Relaxed structures from a DFT study of NbCl5 adsorbed on bare NiAl(110)

They can include metastable forms and reference structures, such as a clean host or a free molecule. Learned potentials proposed many of the starting structures, and made any amorphous part.

A slab (Al32Cl5NbNi32), relaxed in r2SCAN+rVV10 with the first 32 atoms held:
70
Lattice="11.4299 0 0 -5.7149 8.0822 0 0 0 27" pbc="T T F"
Al 1.429 0 5
Al 4.286 0 5
Al 7.144 0 5
Al 10.001 0 5
Ni 0 2.021 5
Ni 2.857 2.021 5
Ni 5.715 2.021 5
Ni 8.572 2.021 5
Al -1.429 4.041 5
Al 1.429 4.041 5
Al 4.286 4.041 5
Al 7.144 4.041 5
Ni -2.857 6.062 5
Ni 0 6.062 5
Ni 2.857 6.062 5
Ni 5.715 6.062 5
Ni 0 0 7.021
Ni 2.857 0 7.021
Ni 5.715 0 7.021
Ni 8.572 0 7.021
Al -1.429 2.021 7.021
Al 1.429 2.021 7.021
Al 4.286 2.021 7.021
Al 7.144 2.021 7.021
Ni -2.857 4.041 7.021
Ni 0 4.041 7.021
Ni 2.857 4.041 7.021
Ni 5.715 4.041 7.021
Al -4.286 6.062 7.021
Al -1.429 6.062 7.021
Al 1.429 6.062 7.021
Al 4.286 6.062 7.021
Al 1.429 0.003 9.029
Al 4.284 0.009 8.982
Al 10.005 0.001 8.991
Ni 0.001 2.027 8.99
Ni 2.853 2.024 8.994
Ni 5.737 2.038 9.048
Al 1.425 4.044 9.002
Ni -0.007 6.056 8.973
Al 1.424 8.076 9.024
Ni 8.556 2.029 9.079
Al -1.454 4.038 9.068
Al 4.295 4.04 9.071
Al 7.172 4.044 9.067
Ni 5.716 6.042 9.086
Ni -2.875 6.057 9.074
Ni 2.882 6.052 9.064
Ni 2.913 0.022 10.899
Ni 11.392 0.008 10.883
Ni 0.036 4.038 10.907
Ni 2.761 4.037 10.913
Ni -0.058 8.077 10.879
Ni 2.891 8.075 10.889
Ni 5.813 4.021 11.044
Al -1.379 1.987 11.098
Al 1.42 2 11.134
Al 4.265 2.05 11.096
Ni -2.835 4.026 11.138
Al -1.383 6.078 11.08
Al 1.387 6.092 11.1
Al 7.114 1.938 11.214
Al -4.288 6.146 11.191
Al 4.278 6.067 11.248
Cl -2.516 3.949 13.426
Nb 6.508 4.129 13.404
Cl 4.117 5.361 13.416
Cl 6.764 1.654 13.52
Cl -4.29 6.487 13.581
Cl 5.713 3.845 15.58

A slab (Al32Cl5NbNi32), relaxed in r2SCAN+rVV10 with the first 32 atoms held:
70
Lattice="11.4299 0 0 -5.7149 8.0822 0 0 0 27" pbc="T T F"
Al 1.429 0 5
Al 4.286 0 5
Al 7.144 0 5
Al 10.001 0 5
Ni 0 2.021 5
Ni 2.857 2.021 5
Ni 5.715 2.021 5
Ni 8.572 2.021 5
Al -1.429 4.041 5
Al 1.429 4.041 5
Al 4.286 4.041 5
Al 7.144 4.041 5
Ni -2.857 6.062 5
Ni 0 6.062 5
Ni 2.857 6.062 5
Ni 5.715 6.062 5
Ni 0 0 7.021
Ni 2.857 0 7.021
Ni 5.715 0 7.021
Ni 8.572 0 7.021
Al -1.429 2.021 7.021
Al 1.429 2.021 7.021
Al 4.286 2.021 7.021
Al 7.144 2.021 7.021
Ni -2.857 4.041 7.021
Ni 0 4.041 7.021
Ni 2.857 4.041 7.021
Ni 5.715 4.041 7.021
Al -4.286 6.062 7.021
Al -1.429 6.062 7.021
Al 1.429 6.062 7.021
Al 4.286 6.062 7.021
Al 1.435 0.007 9.042
Al 7.129 0.008 9.046
Al 9.995 0.012 9.044
Ni -0.022 2.017 9.036
Ni 2.887 2.027 9.048
Al 1.436 4.039 9.032
Al 4.289 4.045 9.015
Al -1.433 4.056 9.013
Al 7.139 4.05 9.03
Ni -2.848 6.069 9.023
Ni 0 6.069 9.023
Ni 5.737 6.076 9.028
Al -1.412 8.071 9.038
Ni 5.708 2.027 9.053
Ni 8.574 2.011 9.062
Ni 2.824 6.077 9.057
Ni 2.874 0.002 10.949
Ni -0.01 4.038 10.913
Ni -2.855 4.055 10.936
Ni 2.848 4.082 10.972
Ni 5.734 4.083 10.95
Al 4.298 6.08 10.973
Ni -5.659 8.054 10.98
Ni 2.789 8.058 10.993
Al 1.426 2.026 11.063
Al 4.287 1.964 11.105
Al -1.428 2.118 11.133
Al 7.141 2.063 11.097
Al -1.428 6.037 11.124
Al -4.248 6.064 11.146
Ni 5.72 0.009 11.168
Al 1.389 6.029 11.151
Cl 9.995 0.553 12.851
Cl 4.184 3.451 12.886
Nb 0.268 8.023 13.438
Cl 1.516 6.193 14.063
Cl 7.029 1.834 14.187
Cl -1.76 7.875 14.457

A slab (Al32Cl5NbNi32, net moment 1.2 μB), relaxed in r2SCAN+rVV10 with the first 32 atoms held:
70
Lattice="11.4299 0 0 -5.7149 8.0822 0 0 0 27" pbc="T T F"
Al 1.429 0 5
Al 4.286 0 5
Al 7.144 0 5
Al 10.001 0 5
Ni 0 2.021 5
Ni 2.857 2.021 5
Ni 5.715 2.021 5
Ni 8.572 2.021 5
Al -1.429 4.041 5
Al 1.429 4.041 5
Al 4.286 4.041 5
Al 7.144 4.041 5
Ni -2.857 6.062 5
Ni 0 6.062 5
Ni 2.857 6.062 5
Ni 5.715 6.062 5
Ni 0 0 7.021
Ni 2.857 0 7.021
Ni 5.715 0 7.021
Ni 8.572 0 7.021
Al -1.429 2.021 7.021
Al 1.429 2.021 7.021
Al 4.286 2.021 7.021
Al 7.144 2.021 7.021
Ni -2.857 4.041 7.021
Ni 0 4.041 7.021
Ni 2.857 4.041 7.021
Ni 5.715 4.041 7.021
Al -4.286 6.062 7.021
Al -1.429 6.062 7.021
Al 1.429 6.062 7.021
Al 4.286 6.062 7.021
Al 7.136 0.002 9.015
Al 9.992 0.002 9.03
Ni 5.714 2.02 8.98
Al -1.425 4.045 9.014
Al 1.424 4.045 9.014
Al 4.291 4.038 9.014
Al 7.14 4.038 9.014
Ni 0.001 6.063 8.98
Al -4.277 8.081 9.03
Al -1.421 8.081 9.015
Ni 0.002 2.009 9.067
Ni 2.833 2.021 9.052
Ni 8.597 2.021 9.06
Ni -2.882 6.062 9.06
Ni 2.881 6.062 9.052
Ni 5.712 6.074 9.067
Ni 2.907 0.002 10.894
Ni 5.715 0.001 10.924
Ni -2.857 4.042 10.889
Ni -0.001 4.035 10.892
Ni 2.858 4.042 10.887
Ni 5.715 4.048 10.892
Ni 2.808 8.081 10.894
Ni 0 0 10.961
Al 4.324 2.029 11.111
Al 7.104 2.031 11.108
Al -1.389 6.052 11.108
Al 1.391 6.054 11.111
Al -1.433 2.032 11.285
Al 1.435 2.03 11.291
Al 4.28 6.053 11.291
Al 7.148 6.051 11.285
Nb 0 0 13.427
Cl 9.682 1.824 13.578
Cl 1.699 1.871 13.588
Cl 4.016 6.213 13.589
Cl -3.967 6.258 13.577
Cl 0.002 0 15.771

A slab (Al32Cl5NbNi32, net moment 0.7 μB), relaxed in rev-vdW-DF2 with the first 32 atoms held:
70
Lattice="11.5225 0 0 -5.7612 8.1476 0 0 0 27.2187" pbc="T T F"
Al 1.441 0 5.04
Al 4.321 0 5.04
Al 7.202 0 5.04
Al 10.082 0 5.04
Ni 0 2.037 5.04
Ni 2.88 2.037 5.04
Ni 5.761 2.037 5.04
Ni 8.641 2.037 5.04
Al -1.441 4.074 5.04
Al 1.441 4.074 5.04
Al 4.321 4.074 5.04
Al 7.202 4.074 5.04
Ni -2.88 6.111 5.04
Ni 0 6.111 5.04
Ni 2.88 6.111 5.04
Ni 5.761 6.111 5.04
Ni 0 0 7.078
Ni 2.88 0 7.078
Ni 5.761 0 7.078
Ni 8.641 0 7.078
Al -1.441 2.037 7.078
Al 1.441 2.037 7.078
Al 4.321 2.037 7.078
Al 7.202 2.037 7.078
Ni -2.88 4.074 7.078
Ni 0 4.074 7.078
Ni 2.88 4.074 7.078
Ni 5.761 4.074 7.078
Al -4.321 6.111 7.078
Al -1.441 6.111 7.078
Al 1.441 6.111 7.078
Al 4.321 6.111 7.078
Al 1.444 0 9.104
Al 4.332 0 9.089
Al 7.19 0.003 9.089
Al 10.077 0.003 9.104
Ni 0.002 2.027 9.135
Ni 2.857 2.038 9.119
Ni 5.761 2.04 9.057
Ni 8.665 2.038 9.13
Al -1.437 4.078 9.089
Al 1.436 4.078 9.089
Al 4.325 4.072 9.089
Al 7.198 4.073 9.088
Ni -2.904 6.113 9.13
Ni 0 6.11 9.057
Ni 2.905 6.113 9.119
Ni 5.759 6.124 9.135
Ni 2.925 0.005 10.977
Ni 5.761 0.003 11.022
Ni 8.598 0.001 10.977
Ni -2.881 4.077 10.984
Ni -0.001 4.071 10.987
Ni 2.881 4.077 10.982
Ni 5.762 4.082 10.988
Ni -0.001 0.003 11.074
Al 4.352 2.047 11.216
Al 7.168 2.049 11.215
Al -1.407 6.104 11.215
Al 1.409 6.106 11.216
Al -1.446 2.055 11.374
Al 1.445 2.052 11.379
Al 4.316 6.101 11.379
Al 7.206 6.099 11.375
Nb -0.002 0.005 13.525
Cl 1.693 1.84 13.713
Cl 9.786 1.802 13.706
Cl 4.066 6.317 13.714
Cl -4.028 6.358 13.707
Cl -0.003 0.008 15.889

A slab (Al32Cl5NbNi32, net moment 1.1 μB), relaxed in vdW-DF2 with the first 32 atoms held:
70
Lattice="11.7522 0 0 -5.8761 8.3101 0 0 0 27.7614" pbc="T T F"
Al 1.469 0 5.141
Al 4.407 0 5.141
Al 7.346 0 5.141
Al 10.283 0 5.141
Ni 0 2.078 5.141
Ni 2.938 2.078 5.141
Ni 5.876 2.078 5.141
Ni 8.814 2.078 5.141
Al -1.469 4.155 5.141
Al 1.469 4.155 5.141
Al 4.407 4.155 5.141
Al 7.346 4.155 5.141
Ni -2.938 6.233 5.141
Ni 0 6.233 5.141
Ni 2.938 6.233 5.141
Ni 5.876 6.233 5.141
Ni 0 0 7.219
Ni 2.938 0 7.219
Ni 5.876 0 7.219
Ni 8.814 0 7.219
Al -1.469 2.078 7.219
Al 1.469 2.078 7.219
Al 4.407 2.078 7.219
Al 7.346 2.078 7.219
Ni -2.938 4.155 7.219
Ni 0 4.155 7.219
Ni 2.938 4.155 7.219
Ni 5.876 4.155 7.219
Al -4.407 6.233 7.219
Al -1.469 6.233 7.219
Al 1.469 6.233 7.219
Al 4.407 6.233 7.219
Ni 5.876 2.079 9.221
Ni 0 6.229 9.221
Al 7.331 0.001 9.269
Al 10.288 0.001 9.306
Ni 0.002 2.062 9.309
Ni 2.91 2.074 9.289
Ni 8.842 2.074 9.299
Al -1.465 4.158 9.275
Al 1.464 4.158 9.275
Al 4.411 4.15 9.275
Al 7.341 4.151 9.275
Ni -2.966 6.234 9.299
Ni 2.966 6.234 9.289
Ni 5.874 6.246 9.308
Al -4.412 8.307 9.306
Al -1.455 8.308 9.269
Ni 2.995 0.002 11.194
Ni 5.876 -0.001 11.248
Ni 0 4.139 11.217
Ni -2.938 4.154 11.207
Ni 2.938 4.154 11.207
Ni 5.876 4.169 11.216
Ni 2.881 8.307 11.194
Al 4.446 2.087 11.44
Al 7.304 2.088 11.437
Al -1.428 6.221 11.437
Al 1.43 6.221 11.44
Ni -5.877 8.309 11.355
Al 1.485 2.093 11.659
Al 10.267 2.095 11.659
Al -4.391 6.213 11.659
Al 4.39 6.215 11.66
Nb 11.751 -0.001 13.915
Cl 1.751 1.912 14.019
Cl 9.974 1.888 14.017
Cl -4.1 6.422 14.017
Cl 4.124 6.397 14.02
Cl 0 -0.001 16.3
